Relaxed structures from a DFT study of these cases:
- HfCl4 adsorbed on a full inhibitor layer of trimethoxy(phenyl)silane (bound by SiPh(OMe)3 + H* → SiC8H11O2* + CH4O; 2.5 per nm²) on amorphous HfO2 with 6.7 OH per nm²
- the reaction O-H* + HfCl4 → O-HfCl3* + HCl at a full inhibitor layer of trimethoxy(phenyl)silane (bound by SiPh(OMe)3 + H* → SiC8H11O2* + CH4O; 2.5 per nm²) on amorphous HfO2 with 6.7 OH per nm²
- the reaction HfCl4 → HfCl3* + Cl* at a full inhibitor layer of trimethoxy(phenyl)silane (bound by SiPh(OMe)3 + H* → SiC8H11O2* + CH4O; 2.5 per nm²) on amorphous HfO2 with 6.7 OH per nm²
- HfCl4 adsorbed on a full inhibitor layer of trimethoxy(phenyl)silane (bound by SiPh(OMe)3 + H* → SiC8H11O2* + CH4O; 2.5 per nm²), less one molecule per cell, on amorphous HfO2 with 6.7 OH per nm²
- the reaction O-H* + HfCl4 → O-HfCl3* + HCl at a full inhibitor layer of trimethoxy(phenyl)silane (bound by SiPh(OMe)3 + H* → SiC8H11O2* + CH4O; 2.5 per nm²), less one molecule per cell, on amorphous HfO2 with 6.7 OH per nm²

They can include metastable forms and reference structures, such as a clean host or a free molecule. Learned potentials proposed many of the starting structures, and made any amorphous part.

A slab (C24Cl4H44Hf29O69Si3), relaxed in r2SCAN+rVV10 with the first 49 atoms held:
173
Lattice="11.0452 0 0 -0.3012 10.8186 0 0 0 32.5" pbc="T T F"
H 3.936 6.808 6
O 4.147 7.473 6.655
H 0.503 1.544 7.021
H 2.618 3.776 7.005
O 1.034 0.885 7.479
O 1.971 3.436 7.627
H 6.892 8.544 7.691
O 1.544 9.102 7.869
O 9.528 8.735 8.066
Hf 3.057 7.979 8.209
H 4.377 10.627 8.22
O 2.018 6.307 8.3
O 4.565 9.685 8.312
O 6.901 8.257 8.61
Hf -0.088 9.996 8.559
O 10.165 4.413 8.75
Hf 2.333 1.742 8.914
O 4.261 1.958 8.916
Hf 1.026 4.792 8.981
H 6.879 6.044 8.958
O 9.872 0.572 9.287
O 6.962 5.309 9.578
O 7.571 2.533 9.751
Hf 8.725 8.243 9.782
O 1.72 0.124 9.932
Hf 5.617 9.168 10.042
O 1.548 3.061 10.13
Hf 8.717 4.309 10.109
O 3.958 7.954 10.117
Hf 5.618 2.347 10.356
O 9.403 6.454 10.389
O 10.53 9.066 10.431
O 5.564 0.263 10.567
Hf 8.797 1.012 10.78
O 7.66 9.826 10.836
O 0.983 5.385 10.872
O 5.046 4.194 10.951
O 6.887 7.56 10.973
O 9.74 2.813 11.216
Hf 6.206 5.764 11.69
O 1.466 8.172 11.661
Hf 0.733 10.249 11.7
Hf -0.152 6.857 11.828
Hf 0.517 3.438 11.92
O 7.726 4.499 11.956
O 4.279 2.079 12.061
O 6.846 1.814 12.203
Hf 3.387 7.977 12.179
O 5.192 9.052 12.168
O 9.953 0.164 12.27
O 0.977 1.473 12.339
O 4.173 6.113 12.33
Hf 5.159 0.309 12.649
O 10.296 5.028 12.595
O 2.809 10.18 12.557
Hf 4.011 4.009 12.742
Hf 7.383 8.695 12.742
O 9.405 8.101 12.757
O 2.09 3.812 13.179
O 6.781 6.866 13.479
O 6.68 10.453 13.495
Hf 7.466 3.124 13.637
O 5.742 4.222 13.616
O 0.459 9.911 13.721
O 0.377 6.874 13.889
Hf 10.797 1.07 13.997
O 3.026 8.11 14.224
O 8.862 1.731 14.253
O -0.066 3.152 14.253
O 4.411 0.258 14.547
Hf 10.206 5.143 14.577
Hf 10.157 8.59 14.707
Hf 2.269 10.095 14.718
O 8.269 4.682 14.813
H 5.754 4.951 14.834
O 7.977 8.781 14.819
O 3.202 5.133 14.987
Hf 7.925 0.134 15.132
O 1.585 1.221 15.086
O 6.568 1.853 15.137
Hf 1.871 3.344 15.193
Hf 7.386 6.743 15.424
Hf 1.937 6.798 15.354
O 9.651 10.521 15.403
O 3.875 2.82 15.466
O 9.442 6.853 15.584
O 0.773 5.079 15.772
O 5.822 5.42 15.751
O 0.976 8.575 15.827
Hf 4.979 1.294 16.209
O 6.256 7.988 16.606
O 3.058 10.445 16.68
O 6.28 10.627 16.683
Hf 4.225 4.695 16.76
H 6.166 9.629 16.773
O 3.146 6.583 17.038
H 5.476 7.608 17.028
H 0.383 1.354 17.212
O 2.404 3.729 17.371
O 5.327 2.996 17.483
H 0.412 9.64 17.514
H 9.749 1.583 17.721
H 9.662 5.209 17.653
H 3.357 7.243 17.717
O 10.899 3.278 17.839
O 7.722 5.889 17.848
C 10.784 1.863 17.935
H 9.52 6.921 18.077
H 5.901 3.041 18.252
C 9.119 5.925 18.254
Si 3.143 10.204 18.258
Si 1.204 4.021 18.432
O 5.135 5.562 18.439
O 4.508 0.634 18.56
O 0.785 5.583 18.597
O 3.893 8.782 18.609
C 0.391 9.865 18.574
H 8.614 3.318 18.685
H 7.118 8.177 18.722
H 9.343 9.48 18.73
H 0.002 1.521 18.938
Si 6.601 5.56 19.019
H 1.339 7.442 19.222
C 1.568 10.259 19.221
H 6.364 0.142 19.327
H 9.224 5.668 19.309
C 10.243 9.751 19.273
C 5.454 0.667 19.627
C 8.099 3.179 19.629
C 1.208 6.445 19.644
H 3.712 2.935 19.742
C 7.315 8.047 19.788
H 5.691 1.705 19.851
H 4.217 7.209 19.873
C 3.972 8.262 19.947
C 7.068 4.047 20
H 8.382 8.054 19.997
C 1.645 3.388 20.119
H 2.147 6.113 20.095
H 9.304 1.49 20.182
O 6.788 6.758 20.227
H 0.446 6.492 20.426
H 6.821 8.83 20.356
H 5.042 0.214 20.531
C 8.502 2.153 20.48
C 2.928 2.978 20.492
H 3.027 8.381 20.478
H 4.755 8.771 20.51
C 10.205 10.001 20.64
C 1.508 10.531 20.594
H 10.701 3.781 20.854
H 2.694 0.034 21.132
C 0.655 3.442 21.109
C 6.436 3.828 21.237
H 9.281 9.888 21.199
C 0.318 10.401 21.299
H 5.543 4.395 21.499
C 7.906 1.988 21.724
C 3.204 2.624 21.809
Cl 9.207 5.967 21.97
H 4.201 2.302 22.086
C 6.864 2.823 22.102
H 8.249 1.206 22.392
C 0.926 3.091 22.424
H 0.295 10.608 22.362
Cl 4.534 6.43 22.456
Hf 6.93 6.463 22.499
C 2.207 2.679 22.775
H 6.382 2.701 23.065
Cl 7.194 8.701 23.095
H 0.144 3.156 23.172
H 2.431 2.411 23.802
Cl 7.027 5.333 24.537

A slab (C24Cl4H44Hf29O69Si3), relaxed in r2SCAN+rVV10 with the first 49 atoms held:
173
Lattice="11.0452 0 0 -0.3012 10.8186 0 0 0 32.5" pbc="T T F"
H 3.936 6.808 6
O 4.147 7.473 6.655
H 0.503 1.544 7.021
H 2.618 3.776 7.005
O 1.034 0.885 7.479
O 1.971 3.436 7.627
H 6.892 8.544 7.691
O 1.544 9.102 7.869
O 9.528 8.735 8.066
Hf 3.057 7.979 8.209
H 4.377 10.627 8.22
O 2.018 6.307 8.3
O 4.565 9.685 8.312
O 6.901 8.257 8.61
Hf -0.088 9.996 8.559
O 10.165 4.413 8.75
Hf 2.333 1.742 8.914
O 4.261 1.958 8.916
Hf 1.026 4.792 8.981
H 6.879 6.044 8.958
O 9.872 0.572 9.287
O 6.962 5.309 9.578
O 7.571 2.533 9.751
Hf 8.725 8.243 9.782
O 1.72 0.124 9.932
Hf 5.617 9.168 10.042
O 1.548 3.061 10.13
Hf 8.717 4.309 10.109
O 3.958 7.954 10.117
Hf 5.618 2.347 10.356
O 9.403 6.454 10.389
O 10.53 9.066 10.431
O 5.564 0.263 10.567
Hf 8.797 1.012 10.78
O 7.66 9.826 10.836
O 0.983 5.385 10.872
O 5.046 4.194 10.951
O 6.887 7.56 10.973
O 9.74 2.813 11.216
Hf 6.206 5.764 11.69
O 1.466 8.172 11.661
Hf 0.733 10.249 11.7
Hf -0.152 6.857 11.828
Hf 0.517 3.438 11.92
O 7.726 4.499 11.956
O 4.279 2.079 12.061
O 6.846 1.814 12.203
Hf 3.387 7.977 12.179
O 5.192 9.052 12.168
O 9.951 0.161 12.269
O 0.976 1.469 12.327
O 4.176 6.114 12.333
O 10.292 5.033 12.588
O 2.81 10.18 12.557
Hf 5.162 0.309 12.652
Hf 4.01 4.008 12.735
Hf 7.39 8.694 12.744
O 9.407 8.101 12.764
O 2.094 3.806 13.175
O 6.787 6.862 13.48
O 6.687 10.452 13.49
Hf 7.465 3.12 13.639
O 5.737 4.214 13.62
O 0.457 9.908 13.723
O 0.373 6.871 13.896
Hf 10.798 1.07 13.987
O -0.062 3.158 14.222
O 3.011 8.106 14.223
O 8.866 1.735 14.253
O 4.417 0.255 14.547
Hf 10.201 5.154 14.572
Hf 10.16 8.592 14.725
Hf 2.269 10.102 14.72
O 8.271 4.673 14.818
H 5.759 4.929 14.844
O 7.982 8.785 14.828
O 3.181 5.118 14.995
Hf 7.924 0.135 15.132
O 1.59 1.222 15.062
O 6.569 1.85 15.136
Hf 1.869 3.349 15.193
Hf 7.369 6.746 15.426
Hf 1.929 6.802 15.361
O 9.654 10.534 15.414
O 3.863 2.814 15.501
O 9.431 6.85 15.591
O 0.745 5.063 15.799
O 5.826 5.398 15.762
O 0.969 8.573 15.845
Hf 4.98 1.287 16.223
O 6.145 7.993 16.504
H 9.926 2.823 16.599
H 6.13 9.608 16.717
O 3.042 10.494 16.677
O 6.275 10.609 16.67
Hf 4.223 4.675 16.767
H 5.304 7.625 16.802
H 0.345 1.887 17.033
O 3.218 6.613 16.976
C 10.525 2.432 17.431
O 2.374 3.72 17.407
H 0.289 10.168 17.423
O 5.356 2.994 17.479
H 3.291 7.192 17.746
H 9.729 5.554 17.921
O 7.696 6.016 17.901
H 9.923 1.69 17.963
H 9.342 7.273 18.138
H 5.934 3.055 18.244
O 10.891 3.481 18.297
Si 3.095 10.267 18.263
O 5.109 5.531 18.443
C 9.046 6.256 18.392
O 4.533 0.644 18.54
C 0.297 10.225 18.505
H 8.536 3.511 18.58
Si 1.351 4.039 18.633
O 3.776 8.827 18.644
H 9.223 9.938 18.644
H 6.737 8.286 18.658
O 1.232 5.657 18.841
Si 6.554 5.649 19.057
H 6.439 0.226 19.211
C 10.147 10.076 19.201
C 1.504 10.412 19.19
H 9.08 6.128 19.474
C 5.508 0.657 19.584
C 8.128 3.343 19.568
C 6.961 8.228 19.724
H 3.961 3.073 19.81
H 3.969 7.143 19.79
H 0.5 7.285 19.842
H 5.682 1.687 19.895
C 3.652 8.175 19.917
H 8.021 8.39 19.914
H 9.437 1.69 19.978
C 7.122 4.185 20.051
C 0.777 6.249 20.054
O 6.613 6.897 20.223
C 1.871 3.293 20.254
H 2.625 8.2 20.274
H 6.37 8.957 20.268
C 8.64 2.319 20.356
H 5.158 0.096 20.453
H -0.097 5.734 20.454
C 3.192 2.963 20.568
C 10.137 10.103 20.591
C 1.468 10.476 20.59
H 4.291 8.653 20.661
H 1.56 6.23 20.816
H 10.916 3.402 21.055
H 9.212 9.958 21.14
H 2.379 10.644 21.156
C 0.906 3.154 21.263
C 6.629 3.94 21.342
C 0.277 10.32 21.286
C 8.168 2.119 21.648
H 5.751 4.477 21.704
C 3.531 2.492 21.833
H 4.556 2.225 22.056
C 7.155 2.932 22.142
Cl 9.008 6.603 22.101
H 8.592 1.336 22.266
Cl 4.309 6.301 22.357
H 0.274 10.36 22.368
C 1.244 2.709 22.534
Hf 6.659 6.747 22.503
C 2.561 2.372 22.82
Cl 6.532 9.017 23.02
H 6.772 2.787 23.146
H 0.48 2.628 23.299
H 2.833 2.02 23.809
Cl 6.836 5.666 24.56

A slab (C24H44Hf28O69Si3), relaxed in r2SCAN+rVV10 with the first 49 atoms held:
168
Lattice="11.0452 0 0 -0.3012 10.8186 0 0 0 32.5" pbc="T T F"
H 3.936 6.808 6
O 4.147 7.473 6.655
H 0.503 1.544 7.021
H 2.618 3.776 7.005
O 1.034 0.885 7.479
O 1.971 3.436 7.627
H 6.892 8.544 7.691
O 1.544 9.102 7.869
O 9.528 8.735 8.066
Hf 3.057 7.979 8.209
H 4.377 10.627 8.22
O 2.018 6.307 8.3
O 4.565 9.685 8.312
O 6.901 8.257 8.61
Hf -0.088 9.996 8.559
O 10.165 4.413 8.75
Hf 2.333 1.742 8.914
O 4.261 1.958 8.916
Hf 1.026 4.792 8.981
H 6.879 6.044 8.958
O 9.872 0.572 9.287
O 6.962 5.309 9.578
O 7.571 2.533 9.751
Hf 8.725 8.243 9.782
O 1.72 0.124 9.932
Hf 5.617 9.168 10.042
O 1.548 3.061 10.13
Hf 8.717 4.309 10.109
O 3.958 7.954 10.117
Hf 5.618 2.347 10.356
O 9.403 6.454 10.389
O 10.53 9.066 10.431
O 5.564 0.263 10.567
Hf 8.797 1.012 10.78
O 7.66 9.826 10.836
O 0.983 5.385 10.872
O 5.046 4.194 10.951
O 6.887 7.56 10.973
O 9.74 2.813 11.216
Hf 6.206 5.764 11.69
O 1.466 8.172 11.661
Hf 0.733 10.249 11.7
Hf -0.152 6.857 11.828
Hf 0.517 3.438 11.92
O 7.726 4.499 11.956
O 4.279 2.079 12.061
O 6.846 1.814 12.203
Hf 3.387 7.977 12.179
O 5.192 9.052 12.168
O 9.956 0.161 12.27
O 0.979 1.472 12.333
O 4.174 6.114 12.333
O 10.292 5.029 12.585
O 2.813 10.18 12.562
Hf 5.158 0.308 12.654
Hf 4.005 4.009 12.726
Hf 7.384 8.691 12.746
O 9.406 8.105 12.757
O 2.091 3.802 13.185
O 6.787 6.858 13.475
O 6.68 10.451 13.496
Hf 7.463 3.121 13.64
O 5.728 4.199 13.615
O 0.461 9.911 13.723
O 0.381 6.868 13.887
Hf 10.801 1.072 13.993
O -0.063 3.155 14.235
O 3.01 8.106 14.224
O 8.864 1.731 14.25
O 4.411 0.272 14.556
Hf 10.196 5.151 14.567
Hf 10.157 8.596 14.712
Hf 2.271 10.1 14.724
O 8.272 4.664 14.817
H 5.748 4.929 14.83
O 7.983 8.789 14.826
O 3.174 5.117 15.005
Hf 7.925 0.134 15.133
O 1.59 1.219 15.08
O 6.571 1.858 15.153
Hf 1.866 3.357 15.203
Hf 1.922 6.802 15.36
Hf 7.365 6.752 15.439
O 9.654 10.534 15.416
O 3.849 2.812 15.54
O 9.433 6.854 15.556
O 5.819 5.397 15.744
O 0.733 5.067 15.808
O 0.96 8.573 15.844
Hf 4.988 1.291 16.233
O 6.101 8.01 16.455
H 9.907 2.87 16.655
H 5.26 7.635 16.745
H 6.132 9.609 16.716
O 3.066 10.424 16.69
O 6.284 10.611 16.681
Hf 4.23 4.689 16.777
O 3.19 6.618 16.991
H 0.319 1.905 17.055
O 2.359 3.766 17.435
H 0.306 10.094 17.441
C 10.505 2.447 17.473
O 5.328 2.994 17.515
O 7.753 6.09 17.742
H 3.293 7.216 17.744
H 9.751 5.499 17.872
H 9.899 1.698 17.99
H 9.477 7.252 17.966
H 5.938 3.1 18.251
C 9.098 6.275 18.264
Si 3.1 10.234 18.277
O 10.887 3.46 18.375
O 5.167 5.58 18.385
O 4.53 0.611 18.547
H 8.191 3.4 18.452
C 0.308 10.22 18.517
Si 1.334 4.072 18.654
O 3.722 8.775 18.719
H 9.231 9.98 18.665
O 1.156 5.69 18.878
H 7.742 8.58 18.855
Si 6.612 5.871 18.971
H 6.016 8.901 19.027
C 10.154 10.133 19.214
C 1.513 10.44 19.195
H 6.45 0.511 19.275
H 9.078 6.212 19.353
C 7.943 3.402 19.51
C 6.894 8.509 19.541
C 5.444 0.742 19.632
H 8.982 1.558 19.891
H 4.027 3.622 19.937
H 3.815 7.086 19.873
H 0.445 7.3 19.912
H 5.411 1.765 20.008
C 7.212 4.469 20.045
O 6.694 7.17 19.961
C 3.619 8.151 20.007
C 0.703 6.255 20.099
C 8.395 2.363 20.317
C 1.911 3.397 20.29
H 5.185 0.06 20.446
H 2.625 8.298 20.43
H 7.103 9.112 20.429
H 10.863 5.738 20.487
C 10.14 10.24 20.6
C 1.474 10.598 20.587
C 3.261 3.351 20.659
H 4.372 8.556 20.686
H 1.483 6.206 20.866
H 10.947 3.086 20.999
H 9.208 10.14 21.146
H 2.384 10.815 21.141
C 0.956 3.067 21.26
C 0.279 10.487 21.286
C 6.948 4.458 21.422
C 8.118 2.368 21.678
C 3.641 2.973 21.943
H 6.398 5.282 21.865
H 4.693 2.936 22.204
C 7.392 3.418 22.23
H 8.482 1.563 22.308
H 0.272 10.603 22.363
C 1.329 2.714 22.551
C 2.675 2.659 22.893
H 0.569 2.474 23.287
H 7.183 3.434 23.295
H 2.972 2.378 23.898

A slab (C24H44Hf28O69Si3), relaxed in r2SCAN+rVV10 with the first 49 atoms held:
168
Lattice="11.0452 0 0 -0.3012 10.8186 0 0 0 32.5" pbc="T T F"
H 3.936 6.808 6
O 4.147 7.473 6.655
H 0.503 1.544 7.021
H 2.618 3.776 7.005
O 1.034 0.885 7.479
O 1.971 3.436 7.627
H 6.892 8.544 7.691
O 1.544 9.102 7.869
O 9.528 8.735 8.066
Hf 3.057 7.979 8.209
H 4.377 10.627 8.22
O 2.018 6.307 8.3
O 4.565 9.685 8.312
O 6.901 8.257 8.61
Hf -0.088 9.996 8.559
O 10.165 4.413 8.75
Hf 2.333 1.742 8.914
O 4.261 1.958 8.916
Hf 1.026 4.792 8.981
H 6.879 6.044 8.958
O 9.872 0.572 9.287
O 6.962 5.309 9.578
O 7.571 2.533 9.751
Hf 8.725 8.243 9.782
O 1.72 0.124 9.932
Hf 5.617 9.168 10.042
O 1.548 3.061 10.13
Hf 8.717 4.309 10.109
O 3.958 7.954 10.117
Hf 5.618 2.347 10.356
O 9.403 6.454 10.389
O 10.53 9.066 10.431
O 5.564 0.263 10.567
Hf 8.797 1.012 10.78
O 7.66 9.826 10.836
O 0.983 5.385 10.872
O 5.046 4.194 10.951
O 6.887 7.56 10.973
O 9.74 2.813 11.216
Hf 6.206 5.764 11.69
O 1.466 8.172 11.661
Hf 0.733 10.249 11.7
Hf -0.152 6.857 11.828
Hf 0.517 3.438 11.92
O 7.726 4.499 11.956
O 4.279 2.079 12.061
O 6.846 1.814 12.203
Hf 3.387 7.977 12.179
O 5.192 9.052 12.168
O 9.955 0.164 12.27
O 0.978 1.474 12.339
O 4.173 6.113 12.329
Hf 5.16 0.31 12.649
O 10.297 5.025 12.595
O 2.81 10.18 12.557
Hf 4.009 4.01 12.739
Hf 7.38 8.692 12.746
O 9.405 8.104 12.757
O 2.089 3.807 13.177
O 6.784 6.865 13.482
O 6.677 10.452 13.498
Hf 7.47 3.127 13.636
O 5.742 4.219 13.608
O 0.462 9.913 13.722
O 0.38 6.873 13.886
Hf 10.8 1.069 13.999
O 3.023 8.111 14.222
O 8.863 1.729 14.251
O -0.065 3.15 14.262
O 4.41 0.264 14.548
Hf 10.203 5.146 14.577
Hf 10.157 8.593 14.704
Hf 2.272 10.095 14.719
O 8.273 4.675 14.816
H 5.755 4.961 14.815
O 7.978 8.786 14.823
O 3.194 5.131 14.977
Hf 7.926 0.134 15.134
O 1.59 1.218 15.091
O 6.57 1.859 15.142
Hf 1.872 3.349 15.191
Hf 1.936 6.799 15.352
Hf 7.382 6.756 15.446
O 9.653 10.524 15.407
O 3.869 2.817 15.473
O 9.444 6.858 15.573
O 5.82 5.423 15.735
O 0.764 5.08 15.784
O 0.973 8.574 15.828
Hf 4.986 1.294 16.21
O 6.22 8.013 16.582
O 3.084 10.403 16.686
O 6.284 10.634 16.69
Hf 4.234 4.694 16.751
H 6.164 9.632 16.769
O 3.159 6.59 17.021
H 5.451 7.633 17.022
H 0.502 1.473 17.264
O 2.389 3.749 17.377
O 5.309 2.987 17.489
H 0.436 9.542 17.536
H 9.821 1.618 17.613
H 9.687 5.272 17.641
H 3.352 7.224 17.727
O 7.74 5.968 17.76
C 10.818 1.916 17.949
O 10.884 3.337 17.961
H 9.538 6.986 18.068
H 5.914 3.075 18.23
C 9.117 5.993 18.213
Si 3.152 10.187 18.267
H 8.256 3.231 18.378
O 5.152 5.547 18.396
Si 1.224 4.064 18.464
O 4.492 0.629 18.576
O 0.87 5.647 18.632
C 0.398 9.843 18.577
O 3.872 8.76 18.673
H 9.346 9.472 18.739
H 10.992 1.518 18.95
H 7.263 8.54 18.876
Si 6.618 5.707 18.981
C 1.565 10.287 19.209
H 9.171 5.72 19.27
C 10.242 9.78 19.266
H 6.327 0.207 19.422
C 7.941 3.177 19.417
H 1.027 7.465 19.53
C 5.392 0.711 19.676
H 8.943 1.307 19.759
H 3.826 3.322 19.771
C 0.966 6.415 19.817
H 5.591 1.76 19.89
H 4.06 7.17 19.948
C 7.364 8.164 19.899
C 7.166 4.21 19.961
C 3.904 8.245 20.013
C 1.71 3.434 20.146
O 6.703 6.929 20.064
H 8.422 8.059 20.147
C 8.345 2.097 20.195
H 1.846 6.148 20.407
H 0.08 6.278 20.447
C 3.042 3.22 20.515
H 2.97 8.459 20.536
H 4.959 0.258 20.571
H 4.738 8.681 20.561
H 6.923 8.892 20.586
C 10.19 10.124 20.613
C 1.49 10.666 20.555
H 10.723 3.453 20.87
H 2.665 0.232 21.07
C 0.722 3.297 21.13
H 9.257 10.056 21.16
C 6.814 4.119 21.317
C 0.293 10.573 21.255
C 7.991 2.031 21.537
C 3.376 2.88 21.822
H 6.23 4.914 21.768
H 8.32 1.196 22.145
H 4.414 2.72 22.088
C 7.222 3.045 22.098
H 0.557 0.046 22.298
C 1.05 2.959 22.437
C 2.38 2.751 22.785
H 6.949 3.004 23.147
H 0.268 2.856 23.181
H 2.642 2.489 23.804

A slab (C24Cl4H44Hf29O69Si3), relaxed in r2SCAN+rVV10 with the first 49 atoms held:
173
Lattice="11.0452 0 0 -0.3012 10.8186 0 0 0 32.5" pbc="T T F"
H 3.936 6.808 6
O 4.147 7.473 6.655
H 0.503 1.544 7.021
H 2.618 3.776 7.005
O 1.034 0.885 7.479
O 1.971 3.436 7.627
H 6.892 8.544 7.691
O 1.544 9.102 7.869
O 9.528 8.735 8.066
Hf 3.057 7.979 8.209
H 4.377 10.627 8.22
O 2.018 6.307 8.3
O 4.565 9.685 8.312
O 6.901 8.257 8.61
Hf -0.088 9.996 8.559
O 10.165 4.413 8.75
Hf 2.333 1.742 8.914
O 4.261 1.958 8.916
Hf 1.026 4.792 8.981
H 6.879 6.044 8.958
O 9.872 0.572 9.287
O 6.962 5.309 9.578
O 7.571 2.533 9.751
Hf 8.725 8.243 9.782
O 1.72 0.124 9.932
Hf 5.617 9.168 10.042
O 1.548 3.061 10.13
Hf 8.717 4.309 10.109
O 3.958 7.954 10.117
Hf 5.618 2.347 10.356
O 9.403 6.454 10.389
O 10.53 9.066 10.431
O 5.564 0.263 10.567
Hf 8.797 1.012 10.78
O 7.66 9.826 10.836
O 0.983 5.385 10.872
O 5.046 4.194 10.951
O 6.887 7.56 10.973
O 9.74 2.813 11.216
Hf 6.206 5.764 11.69
O 1.466 8.172 11.661
Hf 0.733 10.249 11.7
Hf -0.152 6.857 11.828
Hf 0.517 3.438 11.92
O 7.726 4.499 11.956
O 4.279 2.079 12.061
O 6.846 1.814 12.203
Hf 3.387 7.977 12.179
O 5.192 9.052 12.168
O 9.957 0.148 12.248
O 0.973 1.465 12.318
O 4.178 6.105 12.34
O 10.29 5.027 12.588
O 2.815 10.157 12.567
Hf 5.166 0.31 12.668
Hf 4.019 4.021 12.712
O 9.418 8.076 12.809
Hf 7.4 8.69 12.75
O 2.111 3.756 13.18
O 6.75 6.863 13.477
O 6.689 10.442 13.494
Hf 7.436 3.101 13.65
O 5.685 4.152 13.701
O 0.455 9.863 13.722
O 0.432 6.817 13.902
Hf 10.771 1.046 13.967
O -0.084 3.143 14.208
O 3.065 8.078 14.224
O 8.844 1.725 14.257
O 4.312 0.38 14.534
Hf 10.233 5.127 14.573
Hf 2.245 10.1 14.74
O 8.271 4.665 14.83
Hf 10.191 8.565 14.798
O 7.939 8.747 14.839
O 1.548 1.18 15.032
H 5.734 4.997 15.016
O 6.511 1.793 15.067
O 3.234 4.934 15.079
Hf 7.915 0.119 15.163
Hf 1.84 3.326 15.157
O 9.641 10.501 15.331
Hf 7.428 6.727 15.404
Hf 2.026 6.772 15.371
O 9.457 6.776 15.567
O 0.798 5.021 15.83
O 1.038 8.518 15.835
O 5.851 5.484 15.891
O 3.525 2.693 16.158
Hf 4.954 1.255 16.257
O 6.078 10.448 16.508
H -0.035 2.942 16.75
O 3.031 10.409 16.721
H 6.038 9.517 16.795
O 3.42 6.676 16.895
H 6.613 3.263 17.013
Hf 4.25 4.59 16.965
O 6.908 7.757 17.133
O 5.714 3.003 17.234
H 3.879 7.414 17.317
H 1.537 2.328 17.438
Cl 8.538 1.493 17.598
C 0.475 2.531 17.636
H 0.007 1.577 17.83
Cl 9.839 8.591 17.86
H 9.743 5.546 18.1
O 2.702 4.28 18.203
H 0.216 10.651 18.237
Si 3.199 10.283 18.319
H 7.873 0.632 18.396
O 4.566 0.764 18.451
H 8.826 4.063 18.503
O 0.295 3.395 18.727
O 5.23 5.104 18.741
O 3.919 8.863 18.732
C 9.053 5.082 18.801
O 7.822 5.863 18.78
Hf 7.753 8.059 18.837
H 2.161 7.732 18.928
H 5.037 2.573 19.282
Si 1.537 4.321 19.294
C 0.523 10.685 19.271
H 3.661 6.933 19.402
C 3.118 7.876 19.426
O 0.917 5.814 19.534
C 4.591 1.639 19.598
Cl 6.842 10.197 19.607
C 1.87 10.546 19.575
Si 6.422 5.499 19.664
H 7.055 2.66 19.807
H 9.477 5.103 19.801
H 3.578 1.817 19.943
H 9.867 0.085 20.008
O 6.19 7.107 20.114
C 10.612 10.814 20.272
H 5.183 1.184 20.393
H 2.941 8.186 20.452
H 0.574 7.502 20.632
C 7.288 3.076 20.781
H 4.109 4.301 20.756
C 0.812 6.453 20.803
C 2.237 10.512 20.934
C 2.055 3.727 20.981
Cl 8.915 7.841 21.038
C 6.99 4.42 21.053
H 5.024 8.5 21.057
H 3.281 10.396 21.214
C 5.595 7.614 21.32
C 3.362 3.924 21.447
H 0.006 6.017 21.397
H 1.744 6.37 21.371
H 8.124 1.233 21.491
H 0.087 3.06 21.552
C -0.054 10.775 21.601
C 7.904 2.268 21.727
H 4.937 6.857 21.749
C 1.107 3.231 21.883
C 1.289 10.62 21.935
H 6.392 7.882 22.014
C 7.361 4.932 22.303
H 10.543 0.03 22.381
H 7.208 5.977 22.533
C 3.719 3.624 22.755
C 8.243 2.792 22.969
H 1.593 10.593 22.975
H 4.743 3.768 23.083
C 1.454 2.945 23.199
C 7.972 4.124 23.255
C 2.759 3.136 23.636
H 8.726 2.164 23.709
H 0.705 2.557 23.881
H 8.253 4.544 24.213
H 3.029 2.903 24.66
